Relaxed structures from a DFT study of atomic Cl adsorbed on Al/Sc-terminated Al3Sc(111) precovered with 8.6 Cl per nm²

They can include metastable forms and reference structures, such as a clean host or a free molecule. Learned potentials proposed many of the starting structures, and made any amorphous part.

A slab (Al48Cl11Sc16), relaxed in rev-vdW-DF2 with the first 32 atoms held:
75
Lattice="11.5808 0 0 -5.7904 10.0292 0 0 0 22.5" pbc="T T F"
Sc 0 0 6
Al 2.895 0 6
Sc 5.79 0 6
Al 8.686 0 6
Al -1.448 2.507 6
Al 1.448 2.507 6
Al 4.343 2.507 6
Al 7.238 2.507 6
Sc -2.895 5.015 6
Al 0 5.015 6
Sc 2.895 5.015 6
Al 5.79 5.015 6
Al -4.343 7.522 6
Al -1.448 7.522 6
Al 1.448 7.522 6
Al 4.343 7.522 6
Al 1.448 0.836 8.364
Al 4.343 0.836 8.364
Al 7.238 0.836 8.364
Al 10.133 0.836 8.364
Sc 0 3.343 8.364
Al 2.895 3.343 8.364
Sc 5.79 3.343 8.364
Al 8.686 3.343 8.364
Al -1.448 5.85 8.364
Al 1.448 5.85 8.364
Al 4.343 5.85 8.364
Al 7.238 5.85 8.364
Sc -2.895 8.358 8.364
Al 0 8.358 8.364
Sc 2.895 8.358 8.364
Al 5.79 8.358 8.364
Al 0.013 1.647 10.704
Al 5.795 1.627 10.745
Sc 8.684 1.673 10.749
Al -1.5 4.197 10.73
Al 1.471 4.213 10.739
Al 4.286 4.169 10.726
Al 7.262 4.219 10.726
Sc 5.781 6.672 10.717
Al -4.393 9.191 10.678
Al 1.392 9.198 10.733
Al 4.351 9.216 10.732
Sc 2.882 1.652 10.774
Al -2.904 6.684 10.766
Sc -0.002 6.686 10.759
Al 2.922 6.657 10.751
Al -1.454 9.216 10.759
Al 1.371 2.507 12.982
Al 7.16 2.509 12.986
Al -1.423 2.601 12.971
Al 4.361 2.569 13.006
Al 5.821 4.939 12.972
Al 0.037 4.956 12.993
Al -1.523 7.519 13.001
Al 4.372 7.529 13.041
Al 1.498 7.594 12.995
Al -4.383 7.659 12.986
Al 2.925 9.967 12.979
Al -2.925 9.93 13.081
Sc 11.558 0.031 13.162
Sc -2.912 5.044 13.252
Sc 2.914 5.03 13.266
Sc -0.019 10.023 13.269
Cl 1.011 1.49 15.013
Cl 6.813 1.61 15.035
Cl 9.566 3.342 15.029
Cl 0.995 5.01 15.044
Cl 6.779 5.249 15.017
Cl -1.908 6.653 15.047
Cl 0.913 8.342 15.047
Cl 3.979 9.995 15.014
Cl 3.904 0.026 15.091
Cl 3.828 3.352 15.062
Cl 3.888 6.667 15.072

A slab (Al48Cl11Sc16), relaxed in rev-vdW-DF2 with the first 32 atoms held:
75
Lattice="11.5808 0 0 -5.7904 10.0292 0 0 0 22.5" pbc="T T F"
Sc 0 0 6
Al 2.895 0 6
Sc 5.79 0 6
Al 8.686 0 6
Al -1.448 2.507 6
Al 1.448 2.507 6
Al 4.343 2.507 6
Al 7.238 2.507 6
Sc -2.895 5.015 6
Al 0 5.015 6
Sc 2.895 5.015 6
Al 5.79 5.015 6
Al -4.343 7.522 6
Al -1.448 7.522 6
Al 1.448 7.522 6
Al 4.343 7.522 6
Al 1.448 0.836 8.364
Al 4.343 0.836 8.364
Al 7.238 0.836 8.364
Al 10.133 0.836 8.364
Sc 0 3.343 8.364
Al 2.895 3.343 8.364
Sc 5.79 3.343 8.364
Al 8.686 3.343 8.364
Al -1.448 5.85 8.364
Al 1.448 5.85 8.364
Al 4.343 5.85 8.364
Al 7.238 5.85 8.364
Sc -2.895 8.358 8.364
Al 0 8.358 8.364
Sc 2.895 8.358 8.364
Al 5.79 8.358 8.364
Al 5.768 1.631 10.726
Al -0.014 1.653 10.731
Sc 2.903 1.686 10.717
Sc 8.685 1.672 10.749
Al -1.478 4.225 10.733
Al 4.323 4.233 10.726
Al 7.28 4.197 10.744
Al 2.878 6.649 10.739
Al -4.365 9.238 10.679
Al 1.406 9.23 10.73
Al 4.371 9.194 10.704
Al 1.486 4.17 10.75
Al -2.917 6.68 10.759
Sc -0.001 6.688 10.759
Sc 5.801 6.707 10.774
Al -1.45 9.202 10.766
Al -1.378 2.512 12.979
Al 1.457 2.478 13.041
Al 4.424 2.519 12.972
Al 7.199 2.574 12.986
Al -0.036 4.934 12.995
Al 5.747 4.968 13.006
Al 1.518 7.519 12.993
Al -1.481 7.589 13.001
Al 4.306 7.588 12.982
Al -3.033 9.995 12.986
Al 2.827 9.96 12.971
Al -4.271 7.598 13.081
Sc 11.543 0.004 13.161
Sc 5.758 0 13.252
Sc -2.898 5.034 13.269
Sc 2.892 4.991 13.266
Cl 7.682 0.073 15.029
Cl 4.638 1.535 15.018
Cl -0.873 1.585 15.014
Cl 7.805 3.324 15.036
Cl -0.975 5.067 15.046
Cl 1.951 6.662 15.044
Cl -0.924 8.356 15.047
Cl 5.008 8.409 15.013
Cl 1.963 3.329 15.072
Cl 4.803 5.038 15.061
Cl 7.722 6.634 15.091

A slab (Al48Cl10Sc16), relaxed in rev-vdW-DF2 with the first 32 atoms held:
74
Lattice="11.5808 0 0 -5.7904 10.0292 0 0 0 22.5" pbc="T T F"
Sc 0 0 6
Al 2.895 0 6
Sc 5.79 0 6
Al 8.686 0 6
Al -1.448 2.507 6
Al 1.448 2.507 6
Al 4.343 2.507 6
Al 7.238 2.507 6
Sc -2.895 5.015 6
Al 0 5.015 6
Sc 2.895 5.015 6
Al 5.79 5.015 6
Al -4.343 7.522 6
Al -1.448 7.522 6
Al 1.448 7.522 6
Al 4.343 7.522 6
Al 1.448 0.836 8.364
Al 4.343 0.836 8.364
Al 7.238 0.836 8.364
Al 10.133 0.836 8.364
Sc 0 3.343 8.364
Al 2.895 3.343 8.364
Sc 5.79 3.343 8.364
Al 8.686 3.343 8.364
Al -1.448 5.85 8.364
Al 1.448 5.85 8.364
Al 4.343 5.85 8.364
Al 7.238 5.85 8.364
Sc -2.895 8.358 8.364
Al 0 8.358 8.364
Sc 2.895 8.358 8.364
Al 5.79 8.358 8.364
Al 0.009 1.653 10.711
Al -1.486 4.195 10.709
Al 1.484 4.218 10.742
Al 7.254 4.225 10.681
Al 2.92 6.648 10.734
Sc 5.771 6.687 10.687
Al -4.396 9.187 10.689
Al 1.39 9.21 10.747
Al 4.342 9.23 10.734
Sc 2.88 1.655 10.782
Al 5.797 1.656 10.768
Sc 8.671 1.693 10.78
Al 4.331 4.178 10.767
Al -2.912 6.707 10.768
Sc -0.003 6.688 10.768
Al -1.446 9.225 10.759
Al 1.37 2.518 12.992
Al -1.418 2.61 12.973
Al 4.358 2.573 13.017
Al 0.064 4.954 12.992
Al 5.903 4.991 12.979
Al -1.521 7.52 13.014
Al 4.344 7.545 13.032
Al 1.521 7.6 13.013
Al 7.172 7.596 13.027
Al 2.912 9.983 13.008
Al 7.146 2.588 13.078
Al -2.935 9.903 13.077
Sc 11.551 0.022 13.174
Sc -2.895 5.047 13.18
Sc 5.767 0.006 13.289
Sc 2.955 5.039 13.284
Cl 0.957 1.52 15.022
Cl 9.478 3.399 15.021
Cl 3.975 9.932 15.044
Cl 3.868 0.037 15.098
Cl 6.809 1.577 15.086
Cl 3.814 3.326 15.072
Cl 1.009 5.068 15.055
Cl 4.212 6.528 15.078
Cl -2.16 6.641 15.054
Cl 0.84 8.301 15.061
